Relaxed structures: P-4m2 InGaSb2(100) [zincblende (110)] on R-3m KLaO2(10-14)

3 cells of InGaSb2(100) on 3 of KLaO2(10-14), with [011] along [20-2-1]; the film is strained by +1.6% and −3.7% in the plane and +1.1% along its normal. The learned potential PET-MAD placed the film on the substrate, for up to three pairs of terminations. DFT then relaxed up to 6 Å on each side of the interface, with the rest of the substrate held and the rest of the film rigid, and the same atoms of each slab alone.

The interface (15 Ga, 15 In, 21 K, 21 La, 42 O and 30 Sb atoms), relaxed in r2SCAN+rVV10:
144
Lattice="0 7.5034 0 -11.1099 0 0 0 0 53.76" pbc="T T F"
K -11.106 4.115 7.071
K -7.402 4.115 7.071
K -3.699 4.115 7.071
La -7.407 0.26 7.231
La -3.704 0.26 7.231
La -0.001 0.26 7.231
O -9.26 6.309 7.166
O -5.557 6.309 7.166
O -1.853 6.309 7.166
O -9.259 1.926 7.416
O -5.556 1.926 7.416
O -1.853 1.926 7.416
O -11.108 0.546 9.566
O -7.404 0.546 9.566
O -3.701 0.546 9.566
La -9.261 2.17 9.772
La -5.558 2.17 9.772
La -1.855 2.17 9.772
K -9.257 5.883 9.833
K -5.553 5.883 9.833
K -1.85 5.883 9.833
O -7.408 3.742 10.012
O -3.704 3.742 10.012
O -0.001 3.742 10.012
O -9.258 2.35 12.247
O -5.555 2.35 12.247
O -1.852 2.35 12.247
K -7.407 0.192 12.442
K -3.703 0.192 12.442
K 0 0.192 12.442
La -7.407 3.944 12.442
La -3.703 3.944 12.442
La 0 3.944 12.442
O -9.258 5.538 12.637
O -5.555 5.538 12.637
O -1.852 5.538 12.637
O -7.407 4.178 14.882
O -3.703 4.178 14.882
O 0 4.178 14.882
K -9.258 2.02 15.078
K -5.555 2.02 15.078
K -1.852 2.02 15.078
La -9.258 5.772 15.078
La -5.555 5.772 15.078
La -1.852 5.772 15.078
O -7.407 7.366 15.273
O -3.703 7.366 15.273
O 0 7.366 15.273
O -9.258 6.005 17.517
O -5.555 6.005 17.517
O -1.852 6.005 17.517
La -7.407 0.096 17.713
La -3.703 0.096 17.713
La 0 0.096 17.713
K -7.407 3.848 17.713
K -3.703 3.848 17.713
K 0 3.848 17.713
O -9.258 1.69 17.908
O -5.555 1.69 17.908
O -1.852 1.69 17.908
O -3.693 0.299 20.145
O -7.417 0.33 20.151
O -0.002 0.298 20.155
K -9.262 5.646 20.321
K -5.556 5.647 20.277
K -1.853 5.685 20.327
La -9.264 1.887 20.396
La -5.555 1.879 20.371
La -1.849 1.889 20.379
O -7.413 3.472 20.622
O -3.694 3.538 20.594
O -0.012 3.54 20.652
O -5.524 2.134 22.748
O -1.877 2.206 22.673
O -9.282 2.154 22.806
O -5.535 5.251 22.812
La -3.781 3.711 22.938
O -9.283 5.186 22.892
La -11.052 3.709 23.006
La -7.393 3.81 22.978
K -7.375 7.44 22.973
K -11.046 7.44 23.313
K -3.72 7.49 23.328
O -1.87 5.232 23.847
In -2.212 4.837 25.898
Sb -1.456 2.066 25.994
Sb -5.112 4.62 26.045
Sb -8.814 7.057 26.119
In -9.848 2.061 26.647
In -6.11 7.098 26.737
Sb -1.185 6.144 28.243
Ga -2.03 1.16 28.411
Sb -8.491 3.727 28.41
Ga -5.767 3.712 28.432
Sb -4.743 1.261 28.45
Ga -9.621 6.13 28.463
In -2.153 4.926 30.593
Sb -1.269 2.283 30.686
In -9.573 2.408 30.651
Sb -4.966 4.797 30.704
Sb -8.703 7.272 30.676
In -5.888 7.417 30.653
Ga -2.154 1.126 32.91
Sb -4.84 1.188 32.908
Ga -5.857 3.627 32.91
Sb -8.543 3.689 32.908
Ga -9.561 6.128 32.91
Sb -1.137 6.19 32.908
Sb -1.282 2.275 35.156
In -9.585 2.397 35.156
Sb -4.985 4.776 35.156
In -2.178 4.898 35.156
Sb -8.688 7.277 35.156
In -5.881 7.399 35.156
Ga -2.154 1.126 37.404
Sb -4.84 1.188 37.403
Ga -5.857 3.627 37.404
Sb -8.543 3.689 37.403
Ga -9.561 6.128 37.404
Sb -1.137 6.19 37.403
Sb -1.282 2.275 39.651
In -9.585 2.397 39.651
Sb -4.985 4.776 39.651
In -2.178 4.898 39.651
Sb -8.688 7.277 39.651
In -5.881 7.399 39.651
Ga -2.154 1.126 41.899
Sb -4.84 1.188 41.898
Ga -5.857 3.627 41.899
Sb -8.543 3.689 41.898
Ga -9.561 6.128 41.899
Sb -1.137 6.19 41.898
Sb -1.252 2.316 44.085
Sb -4.956 4.817 44.085
Sb -8.659 7.318 44.085
In -9.535 2.462 44.255
In -2.128 4.963 44.255
In -5.832 7.464 44.255
Ga -2.396 0.759 45.864
Ga -6.1 3.26 45.864
Ga -9.803 5.761 45.864
Sb -4.915 1.042 46.725
Sb -8.618 3.543 46.725
Sb -1.212 6.044 46.725

The strained slab of P-4m2 InGaSb2(100) [zincblende (110)] alone (15 Ga, 15 In and 30 Sb atoms), relaxed in r2SCAN+rVV10:
60
Lattice="0 7.5034 0 -11.1099 0 0 0 0 34.56" pbc="T T F"
Sb -1.443 2.056 6.89
Sb -5.146 4.557 6.89
Sb -8.849 7.058 6.89
In -9.86 2.033 7.604
In -2.454 4.535 7.604
In -6.157 7.036 7.604
Ga -2.144 1.177 9.305
Ga -5.848 3.678 9.305
Ga -9.551 6.179 9.305
Sb -4.841 1.218 9.368
Sb -8.544 3.719 9.368
Sb -1.138 6.221 9.368
Sb -1.321 2.277 11.602
In -9.619 2.412 11.612
Sb -5.024 4.778 11.601
In -2.213 4.913 11.612
Sb -8.727 7.279 11.601
In -5.916 7.414 11.612
Ga -2.178 1.135 13.854
Sb -4.863 1.198 13.853
Ga -5.881 3.637 13.854
Sb -8.567 3.699 13.853
Ga -9.584 6.138 13.854
Sb -1.16 6.2 13.853
Sb -1.305 2.284 16.101
In -9.608 2.406 16.101
Sb -5.008 4.785 16.101
In -2.201 4.907 16.101
Sb -8.712 7.287 16.101
In -5.905 7.409 16.101
Ga -2.178 1.135 18.349
Sb -4.863 1.198 18.348
Ga -5.881 3.637 18.349
Sb -8.567 3.699 18.348
Ga -9.584 6.138 18.349
Sb -1.16 6.2 18.348
Sb -1.305 2.284 20.596
In -9.608 2.406 20.596
Sb -5.008 4.785 20.596
In -2.201 4.907 20.596
Sb -8.712 7.287 20.596
In -5.905 7.409 20.596
Ga -2.178 1.135 22.844
Sb -4.863 1.198 22.843
Ga -5.881 3.637 22.844
Sb -8.567 3.699 22.843
Ga -9.584 6.138 22.844
Sb -1.16 6.2 22.843
Sb -1.276 2.325 25.03
Sb -4.979 4.827 25.03
Sb -8.682 7.328 25.03
In -9.558 2.472 25.2
In -2.152 4.973 25.2
In -5.855 7.474 25.2
Ga -2.42 0.769 26.809
Ga -6.123 3.27 26.809
Ga -9.826 5.771 26.809
Sb -4.939 1.052 27.67
Sb -8.642 3.553 27.67
Sb -1.235 6.054 27.67

The interface (15 Ga, 15 In, 21 K, 21 La, 42 O and 30 Sb atoms), relaxed in r2SCAN+rVV10:
144
Lattice="0 7.5034 0 -11.1099 0 0 0 0 53.76" pbc="T T F"
K -11.106 4.115 7.067
K -7.402 4.115 7.067
K -3.699 4.115 7.067
La -7.407 0.26 7.228
La -3.704 0.26 7.228
La -0.001 0.26 7.228
O -9.26 6.309 7.163
O -5.557 6.309 7.163
O -1.853 6.309 7.163
O -9.259 1.926 7.413
O -5.556 1.926 7.413
O -1.853 1.926 7.413
O -11.108 0.546 9.562
O -7.404 0.546 9.562
O -3.701 0.546 9.562
La -9.261 2.17 9.768
La -5.558 2.17 9.768
La -1.855 2.17 9.768
K -9.257 5.883 9.829
K -5.553 5.883 9.829
K -1.85 5.883 9.829
O -7.408 3.742 10.009
O -3.704 3.742 10.009
O -0.001 3.742 10.009
O -9.258 2.35 12.243
O -5.555 2.35 12.243
O -1.852 2.35 12.243
K -7.407 0.192 12.439
K -3.703 0.192 12.439
K 0 0.192 12.439
La -7.407 3.944 12.439
La -3.703 3.944 12.439
La 0 3.944 12.439
O -9.258 5.538 12.634
O -5.555 5.538 12.634
O -1.852 5.538 12.634
O -7.407 4.178 14.879
O -3.703 4.178 14.879
O 0 4.178 14.879
K -9.258 2.02 15.074
K -5.555 2.02 15.074
K -1.852 2.02 15.074
La -9.258 5.772 15.074
La -5.555 5.772 15.074
La -1.852 5.772 15.074
O -7.407 7.366 15.269
O -3.703 7.366 15.269
O 0 7.366 15.269
O -9.258 6.005 17.514
O -5.555 6.005 17.514
O -1.852 6.005 17.514
La -7.407 0.096 17.709
La -3.703 0.096 17.709
La 0 0.096 17.709
K -7.407 3.848 17.709
K -3.703 3.848 17.709
K 0 3.848 17.709
O -9.258 1.69 17.905
O -5.555 1.69 17.905
O -1.852 1.69 17.905
O -3.694 0.301 20.139
O -0.004 0.291 20.149
O -7.408 0.335 20.152
K -9.274 5.644 20.343
K -5.554 5.65 20.255
K -1.843 5.675 20.28
La -9.264 1.882 20.39
La -5.547 1.882 20.365
La -1.851 1.88 20.391
O -7.413 3.471 20.626
O -3.69 3.548 20.585
O -0.019 3.529 20.679
O -1.926 2.221 22.687
O -9.274 2.137 22.785
O -5.497 2.161 22.762
O -5.55 5.261 22.774
La -3.794 3.744 22.929
O -9.306 5.163 22.93
La -11.04 3.646 23.044
La -7.394 3.811 22.974
K -7.307 7.442 22.954
K -10.931 7.384 23.44
K -3.689 0.05 23.457
O -1.848 5.167 24.146
Ga -2.17 4.696 25.906
Sb -1.127 2.14 26.039
Sb -4.984 4.753 26.036
Sb -8.555 7.278 26.145
Ga -9.746 1.991 26.917
Ga -6.038 6.993 26.893
Sb -1.315 5.885 28.315
In -2.015 1.074 28.48
In -5.764 3.669 28.496
In -9.638 6.128 28.498
Sb -4.848 1.032 28.638
Sb -8.582 3.552 28.667
Ga -2.051 4.867 30.711
Sb -8.501 7.386 30.749
Ga -9.503 2.327 30.839
Sb -1.072 2.392 30.763
Sb -4.749 4.908 30.785
Ga -5.805 7.335 30.823
Sb -4.924 1.004 33.029
In -2.117 1.126 33.029
Sb -8.627 3.505 33.029
In -5.82 3.627 33.029
Sb -1.22 6.006 33.029
In -9.523 6.128 33.029
Ga -9.499 2.356 35.277
Sb -1.075 2.418 35.276
Sb -4.779 4.919 35.276
Ga -2.093 4.857 35.277
Sb -8.482 7.421 35.276
Ga -5.796 7.358 35.277
Sb -4.924 1.004 37.524
In -2.117 1.126 37.524
Sb -8.627 3.505 37.524
In -5.82 3.627 37.524
Sb -1.22 6.006 37.524
In -9.523 6.128 37.524
Ga -9.499 2.356 39.772
Sb -1.075 2.418 39.771
Sb -4.779 4.919 39.771
Ga -2.093 4.857 39.772
Sb -8.482 7.421 39.771
Ga -5.796 7.358 39.772
Sb -4.924 1.004 42.019
In -2.117 1.126 42.019
Sb -8.627 3.505 42.019
In -5.82 3.627 42.019
Sb -1.22 6.006 42.019
In -9.523 6.128 42.019
Ga -9.446 2.377 44.322
Sb -1.032 2.433 44.259
Sb -4.735 4.934 44.259
Ga -2.04 4.878 44.322
Sb -8.438 7.435 44.259
Ga -5.743 7.379 44.322
In -2.371 0.751 46.011
In -6.075 3.252 46.011
In -9.778 5.753 46.011
Sb -5.052 0.784 46.737
Sb -8.756 3.285 46.737
Sb -1.349 5.786 46.737

The strained slab of P-4m2 InGaSb2(100) [zincblende (110)] alone (15 Ga, 15 In and 30 Sb atoms), relaxed in r2SCAN+rVV10:
60
Lattice="0 7.5034 0 -11.1099 0 0 0 0 34.56" pbc="T T F"
Sb -1.166 2.289 6.878
Sb -4.87 4.79 6.877
Sb -8.572 7.291 6.878
Ga -9.76 1.995 7.755
Ga -2.353 4.497 7.756
Ga -6.056 6.997 7.755
In -2.106 1.189 9.326
In -5.809 3.69 9.325
In -9.512 6.191 9.326
Sb -4.921 1.049 9.556
Sb -8.624 3.55 9.556
Sb -1.218 6.051 9.557
Sb -1.106 2.412 11.676
Sb -4.809 4.913 11.675
Sb -8.512 7.415 11.676
Ga -9.521 2.364 11.766
Ga -2.115 4.865 11.766
Ga -5.818 7.366 11.766
Sb -4.936 1.034 13.972
In -2.129 1.156 13.972
Sb -8.639 3.535 13.972
In -5.832 3.657 13.972
Sb -1.233 6.036 13.972
In -9.536 6.158 13.972
Ga -9.512 2.386 16.22
Sb -1.088 2.448 16.219
Sb -4.791 4.949 16.219
Ga -2.105 4.887 16.22
Ga -5.809 7.388 16.22
Sb -8.495 7.451 16.219
Sb -4.936 1.034 18.467
In -2.129 1.156 18.467
Sb -8.639 3.535 18.467
In -5.832 3.657 18.467
Sb -1.233 6.036 18.467
In -9.536 6.158 18.467
Ga -9.512 2.386 20.715
Sb -1.088 2.448 20.714
Sb -4.791 4.949 20.714
Ga -2.105 4.887 20.715
Ga -5.809 7.388 20.715
Sb -8.495 7.451 20.714
Sb -4.936 1.034 22.962
In -2.129 1.156 22.962
Sb -8.639 3.535 22.962
In -5.832 3.657 22.962
Sb -1.233 6.036 22.962
In -9.536 6.158 22.962
Sb -1.044 2.463 25.202
Sb -4.748 4.964 25.202
Sb -8.451 7.465 25.202
Ga -9.459 2.407 25.265
Ga -2.052 4.908 25.265
Ga -5.755 7.409 25.265
In -2.384 0.781 26.954
In -6.087 3.282 26.954
In -9.79 5.783 26.954
Sb -5.065 0.814 27.68
Sb -8.768 3.315 27.68
Sb -1.362 5.816 27.68
